Relaxed surfaces of GaVO4 (P-1)

Miller indices refer to the conventional cell with roughly a = 4.5 Å, b = 5.5 Å, c = 4.8 Å, alpha = 91.0°, beta = 90.4°, gamma = 93.0°. A slab's termination, or an adsorbate's site, needn't be the most stable one. Unless it was free, the lattice is the bulk crystal's, which may come from another functional.

A (-111) slab (8 Ga, 32 O and 8 V atoms), relaxed in r2SCAN:
48
Lattice="6.4938 0 0 2.6893 6.2751 0 0 0 25.5007" pbc="T T F"
O 7.226 2.484 7.357
O 3.231 2.629 7.524
O 5.337 4.325 7.648
O 0.911 0.101 8.193
Ga 3.51 4.42 8.188
O 8.102 4.81 8.236
V 2.325 1.458 8.369
V 6.644 3.609 8.405
Ga 5.603 0.381 8.825
O 3.629 0.44 8.938
O 5.663 2.208 9.352
O 1.827 2.302 9.725
O 3.736 4.138 10.101
O 6.368 4.237 10.368
O 8.435 6 10.674
Ga 6.501 5.96 11.141
V 5.379 2.856 11.151
O 1.923 0.061 11.279
O 3.995 1.659 11.335
V 3.257 5.123 11.421
Ga 2.121 2.025 11.604
O 6.639 2.025 11.963
O 2.203 3.815 12.225
O 4.799 3.937 12.434
O 6.766 5.728 13.066
O 2.868 5.85 13.276
O 2.236 1.365 13.538
Ga 6.755 1.366 13.897
V 8.308 4.543 14.08
O 4.88 1.731 14.165
O 6.953 3.329 14.222
V 3.496 0.534 14.349
Ga 5.064 3.705 14.36
O 3.13 3.666 14.827
O 5.197 5.429 15.133
O 7.829 5.527 15.4
O 0.555 1.089 15.776
O 3.213 1.182 16.149
O 5.247 2.95 16.563
Ga 3.273 3.01 16.675
V 6.55 1.933 17.132
V 4.921 6.056 17.096
O 1.471 3.289 17.308
O 3.463 4.855 17.264
Ga 8.055 5.245 17.312
O 6.228 5.34 17.853
O 5.645 0.761 17.977
O 1.65 0.906 18.143

A (1-11) slab (8 Ga, 32 O and 8 V atoms), relaxed in r2SCAN:
48
Lattice="6.6027 0 0 -2.8688 6.1951 0 0 0 26.2869" pbc="T T F"
O 1.089 1.933 7.112
O 3.456 3.414 7.987
O 1.316 5.009 7.955
O -1.899 5.587 8.436
O 5.657 0.847 8.548
V 0.87 1.391 8.566
V 2.914 4.912 8.624
Ga 4.207 1.934 8.809
Ga -0.165 5.233 9.01
O 2.714 0.953 9.192
O 0.727 2.806 9.568
O 4.763 3.009 10.244
O 2.651 4.733 10.292
O 0.039 5.008 10.84
O 0.857 0.406 11.161
Ga 1.069 3.419 11.32
O 4.464 0.763 11.614
V 2.462 0.441 11.702
O 2.572 2.258 11.722
V 4.59 2.65 11.857
Ga 3.036 5.772 11.975
O -0.334 2.571 12.339
O 4.22 4.276 12.551
O 1.655 4.505 12.924
O 2.346 0.047 13.363
O 6.384 0.277 13.736
O 4.335 1.982 13.948
Ga -1.904 4.975 14.312
V -0.589 1.902 14.43
O 1.428 2.294 14.565
V 1.539 4.111 14.585
O -0.463 3.79 14.673
Ga 2.931 1.133 14.967
O 3.143 4.146 15.126
O 1.094 5.739 15.447
O 5.84 1.543 16.043
O -1.519 6.015 15.995
O 3.274 1.746 16.719
O 1.287 3.599 17.095
Ga 1.297 5.515 17.277
Ga -0.206 2.619 17.478
V 3.131 3.161 17.721
O -1.657 3.706 17.739
V -1.782 5.835 17.663
O 3.031 5.16 17.851
O 0.545 1.139 18.3
O -0.184 5.738 18.332
O 2.912 2.619 19.175

A (110) slab (16 Ga, 64 O and 16 V atoms), relaxed in r2SCAN:
96
Lattice="7.3079 0 0 0.007 9.5877 0 0 0 27.184" pbc="T T F"
O 4.814 3.587 5.706
O 4.818 8.381 5.706
O 2.132 2.827 6.046
O 2.136 7.621 6.046
V 3.614 3.528 6.735
V 3.617 8.321 6.735
O 3.139 0.305 7.242
Ga 0.788 2.789 7.197
O 3.143 5.099 7.242
Ga 0.791 7.583 7.197
O 6.69 1.615 7.275
O 6.694 6.408 7.275
O 4.086 2.671 8.297
O 0.408 4.221 8.332
O 4.09 7.465 8.297
O 0.412 9.014 8.332
V 6.661 0.949 8.852
Ga 3.17 1.1 8.892
O 1.439 1.993 8.904
V 6.664 5.743 8.852
Ga 3.174 5.894 8.892
O 1.443 6.786 8.904
O 5.163 0.182 9.047
O 5.167 4.975 9.047
O 6.439 2.442 9.833
O 6.442 7.236 9.833
O 2.613 4.21 9.883
O 2.617 9.004 9.883
Ga 4.746 3.3 10.008
V 1.094 3.507 10.032
Ga 4.749 8.094 10.008
V 1.098 8.3 10.032
O 0.123 0.164 10.573
O 0.127 4.957 10.573
O 3.757 1.724 10.684
O 3.76 6.518 10.684
O 1.16 2.655 11.594
O 1.163 7.449 11.594
O 4.781 4.237 11.685
O 4.784 9.03 11.685
Ga 0.197 1.088 12.226
Ga 0.2 5.882 12.226
V 3.77 0.999 12.33
V 3.773 5.793 12.33
O 2.229 0.248 12.444
O 5.809 1.947 12.428
O 2.232 5.042 12.444
O 5.812 6.741 12.428
O 3.472 2.509 13.191
O 7.052 4.207 13.175
O 3.476 7.302 13.191
O 7.055 9.001 13.175
V 5.511 3.456 13.288
V 5.514 8.25 13.288
Ga 1.776 3.367 13.392
Ga 1.779 8.161 13.392
O 4.5 0.219 13.934
O 4.504 5.013 13.934
O 0.813 1.8 14.024
O 0.816 6.594 14.024
O 5.524 2.732 14.935
O 5.527 7.525 14.935
O 1.85 4.292 15.046
O 1.853 9.086 15.046
V 0.879 0.949 15.586
Ga 4.535 1.155 15.61
V 0.882 5.743 15.586
Ga 4.539 5.949 15.61
O 6.668 0.245 15.736
O 6.671 5.039 15.736
O 2.842 2.013 15.786
O 2.846 6.807 15.786
O 4.117 4.274 16.571
O 4.121 9.068 16.571
O 0.534 2.463 16.714
Ga 6.111 3.355 16.726
O 0.537 7.257 16.714
Ga 6.114 8.149 16.726
V 2.62 3.507 16.766
V 2.623 8.3 16.766
O 1.565 0.235 17.287
O 5.194 1.785 17.322
O 1.568 5.029 17.287
O 5.198 6.579 17.322
O 2.59 2.841 18.344
O 2.594 7.635 18.344
Ga 1.185 1.666 18.421
O 6.141 4.15 18.377
Ga 1.189 6.46 18.421
O 6.145 8.944 18.377
V 5.667 0.928 18.884
V 5.67 5.722 18.884
O 7.148 1.629 19.573
O 7.152 6.422 19.573
O 4.466 0.868 19.913
O 4.47 5.662 19.913

A (11-1) slab (16 Ga, 64 O and 16 V atoms), relaxed in r2SCAN:
96
Lattice="7.2333 0 0 1.5533 11.6796 0 0 0 25.1445" pbc="T T F"
O 3.941 3.544 6.778
O 8.334 9.384 6.778
O 1.367 4.27 7.025
O 5.761 10.109 7.025
O 4.766 1.119 7.056
O 1.926 6.959 7.056
O 2.17 1.673 7.53
O 5.999 4.951 7.538
O 6.563 7.513 7.53
O 3.159 10.791 7.538
Ga 7.656 5.821 7.641
Ga 4.816 11.661 7.641
V 5.216 2.61 7.67
V 2.376 8.45 7.67
V 2.498 3.359 7.839
V 6.892 9.199 7.839
Ga 0.507 0.419 8.194
Ga 4.901 6.259 8.194
O 6.872 2.129 8.296
O 4.032 7.969 8.296
O 3.318 5.255 8.71
O 7.711 11.095 8.71
O 4.305 2.713 9.081
O 1.465 8.553 9.081
O 3.661 0.004 9.497
O 0.821 5.843 9.497
O 1.853 3.467 9.59
O 6.246 9.307 9.59
O 1.163 0.691 9.965
O 5.556 6.531 9.965
Ga 0.454 2.441 10.295
V 2.514 5.386 10.25
Ga 4.848 8.28 10.295
V 6.908 11.226 10.25
O 6.358 3.888 10.472
O 3.518 9.728 10.472
O 5.749 1.165 10.67
O 2.909 7.004 10.67
V 6.779 5.503 10.925
V 3.939 11.343 10.925
Ga 4.585 2.726 10.967
Ga 1.745 8.566 10.967
O 3.736 4.467 11.244
O 8.13 10.307 11.244
O 3.038 1.756 11.557
O 7.431 7.596 11.557
O 1.158 5.126 11.766
O 5.551 10.966 11.766
O 0.597 2.349 12.23
O 4.99 8.189 12.23
O 5.951 5.719 12.439
O 3.111 11.559 12.439
O 5.252 3.008 12.753
O 2.412 8.847 12.753
Ga 4.403 4.749 13.029
Ga 1.563 10.589 13.029
V 2.209 1.972 13.071
V 6.603 7.812 13.071
O 6.08 0.471 13.326
O 3.24 6.31 13.326
O 2.631 3.587 13.525
O 7.024 9.427 13.525
V 6.474 2.089 13.746
Ga 1.301 5.035 13.7
V 3.634 7.929 13.746
Ga 5.694 10.875 13.7
O 3.432 0.945 14.031
O 7.825 6.784 14.031
O 7.136 4.009 14.407
O 4.296 9.849 14.407
O 0.934 1.632 14.499
O 5.328 7.472 14.499
O 4.684 4.762 14.915
O 1.844 10.602 14.915
O 5.671 2.221 15.286
O 2.831 8.061 15.286
O 2.117 5.346 15.701
O 6.511 11.186 15.701
Ga 4.088 1.217 15.802
Ga 1.248 7.057 15.802
V 6.49 4.116 16.157
V 3.65 9.956 16.157
V 3.773 4.866 16.326
V 8.167 10.706 16.326
Ga 1.333 1.655 16.355
Ga 5.726 7.495 16.355
O 2.99 2.525 16.459
O 6.819 5.802 16.466
O 7.384 8.365 16.459
O 3.979 11.642 16.466
O 7.063 0.517 16.94
O 4.223 6.356 16.94
O 7.621 3.206 16.971
O 4.781 9.046 16.971
O 5.048 3.932 17.218
O 2.208 9.772 17.218

A (010) slab (4 Ga, 16 O and 4 V atoms), relaxed in r2SCAN:
24
Lattice="4.4611 0 0 -0.08 4.7932 0 0 0 24.1531" pbc="T T F"
O 3.137 2.632 7.26
O 0.828 4.475 7.26
Ga 2.023 1.157 7.877
V 4.214 3.554 8.245
O 3.273 0.207 8.772
O 0.771 2.107 8.771
O 3.226 2.634 9.946
O 0.736 4.47 9.945
V 4.25 1.156 10.363
Ga 1.98 3.551 11.072
O 3.1 0.401 11.43
O 0.94 1.909 11.43
O 3.06 2.798 12.724
O 0.9 4.306 12.723
Ga 2.021 1.156 13.081
V 4.211 3.552 13.79
O 3.264 0.237 14.208
O 0.774 2.073 14.207
O 3.229 2.6 15.382
O 0.727 4.5 15.381
V 4.247 1.154 15.908
Ga 1.978 3.55 16.276
O 3.172 0.232 16.893
O 0.863 2.075 16.893

A (-111) slab (12 Ga, 48 O and 12 V atoms), relaxed in r2SCAN with the first 24 atoms held:
72
Lattice="6.4938 0 0 2.6893 6.2751 0 0 0 31.2445" pbc="T T F"
O 6.757 5.731 13.024
O 2.887 5.84 13.277
O 2.256 1.364 13.542
Ga 6.811 1.323 13.987
V 8.345 4.476 14.079
O 4.918 1.702 14.154
O 6.967 3.299 14.219
V 3.54 0.525 14.293
Ga 5.074 3.678 14.385
O 3.136 3.638 14.831
O 5.194 5.436 15.095
O 7.818 5.545 15.349
O 0.584 1.067 15.896
O 3.208 1.176 16.149
O 5.266 2.975 16.414
Ga 3.327 2.934 16.859
O 1.434 3.313 17.026
V 4.861 6.087 16.951
O 3.483 4.91 17.091
V 6.55 2.136 17.165
Ga 8.084 5.289 17.257
O 6.145 5.248 17.703
O 5.514 0.772 17.967
O 1.645 0.881 18.221
O 7.243 2.475 7.367
O 3.249 2.61 7.54
O 5.345 4.315 7.658
O 0.929 0.093 8.2
Ga 3.521 4.409 8.211
O 8.114 4.806 8.244
V 2.332 1.451 8.383
V 6.651 3.596 8.416
Ga 5.621 0.378 8.826
O 3.635 0.426 8.979
O 5.671 2.2 9.354
O 1.831 2.303 9.73
O 3.741 4.139 10.122
O 6.373 4.228 10.37
O 8.444 6.003 10.675
Ga 6.496 5.978 11.077
V 5.388 2.854 11.175
O 1.92 0.069 11.277
O 3.992 1.667 11.345
V 3.263 5.142 11.436
Ga 2.114 2.031 11.611
O 6.642 2.021 11.973
O 2.2 3.817 12.237
O 4.808 3.929 12.455
O 3.594 2.683 18.789
O 6.202 2.795 19.007
O 8.253 4.591 19.272
Ga 6.287 4.581 19.633
V 5.138 1.471 19.809
O 4.41 4.946 19.9
O 3.792 0.268 19.968
V 3.014 3.758 20.07
Ga 1.906 0.634 20.167
O 6.451 0.609 20.569
O 2.028 2.384 20.875
O 4.66 2.474 21.123
O 6.571 4.309 21.514
O 2.731 4.412 21.891
O 4.766 6.186 22.265
Ga 2.781 6.234 22.419
V 1.751 3.016 22.829
V 6.07 5.161 22.861
O 4.783 0.244 23.044
O 6.781 1.806 23.001
Ga 4.881 2.203 23.034
O 3.057 2.297 23.587
O 5.153 4.002 23.704
O 7.652 4.137 23.878

A (1-11) slab (12 Ga, 48 O and 12 V atoms), relaxed in r2SCAN with the first 26 atoms held:
72
Lattice="6.6027 0 0 -2.8688 6.1951 0 0 0 32.0088" pbc="T T F"
O 1.65 4.533 13.002
O 2.351 0.019 13.285
O 6.392 0.273 13.754
O 4.374 1.982 13.977
Ga -1.925 4.933 14.297
V -0.565 1.899 14.484
O 1.391 2.29 14.495
O -0.458 3.779 14.653
V 1.497 4.171 14.664
Ga 2.858 1.136 14.851
O 3.161 4.088 15.171
O 1.144 5.797 15.394
O -1.418 6.051 15.863
O 5.886 1.537 16.146
O 3.324 1.79 16.615
O 1.306 3.5 16.838
Ga 4.478 0.256 17.158
V 2.97 3.416 17.345
O -1.677 3.808 17.356
O 3.076 5.297 17.514
V -1.571 5.688 17.525
Ga -0.21 2.654 17.712
O 0.093 5.605 18.032
O 0.944 1.119 18.255
O 4.985 1.373 18.724
O 2.817 3.054 19.007
O 1.095 1.914 7.14
O 3.441 3.396 8.009
O 1.317 5.003 7.957
O -1.904 5.57 8.446
O 5.651 0.838 8.565
V 0.861 1.381 8.596
V 2.909 4.899 8.64
Ga 4.199 1.92 8.832
Ga -0.169 5.204 9.007
O 2.711 0.932 9.235
O 0.728 2.804 9.584
O 4.767 3.015 10.247
O 2.635 4.727 10.31
O 0.042 5.002 10.839
O 0.83 0.408 11.134
Ga 1.084 3.437 11.344
V 2.445 0.451 11.644
O 4.469 0.773 11.618
O 2.569 2.266 11.722
V 4.606 2.64 11.859
Ga 3.031 5.779 11.995
O -0.33 2.579 12.336
O 4.198 4.27 12.554
O 0.269 3.317 19.455
O -1.805 5.008 19.672
Ga 1.436 1.808 20.014
V -0.139 4.947 20.15
O 1.898 5.321 20.287
O 2.867 0.619 20.391
V 4.891 0.941 20.365
Ga 3.384 4.15 20.665
O -0.096 0.984 20.874
O 4.425 2.585 21.169
O 1.833 2.86 21.699
O -0.3 4.573 21.762
O 3.74 4.783 22.425
O 4.625 0.46 22.774
Ga 4.636 2.383 23.001
Ga 0.268 5.668 23.177
V 6.475 0.011 23.413
O 1.685 0.554 23.444
V 1.558 2.689 23.368
O -0.232 2.017 23.563
O 1.027 4.191 24
O 3.15 2.584 24.052
O 3.372 5.674 24.868
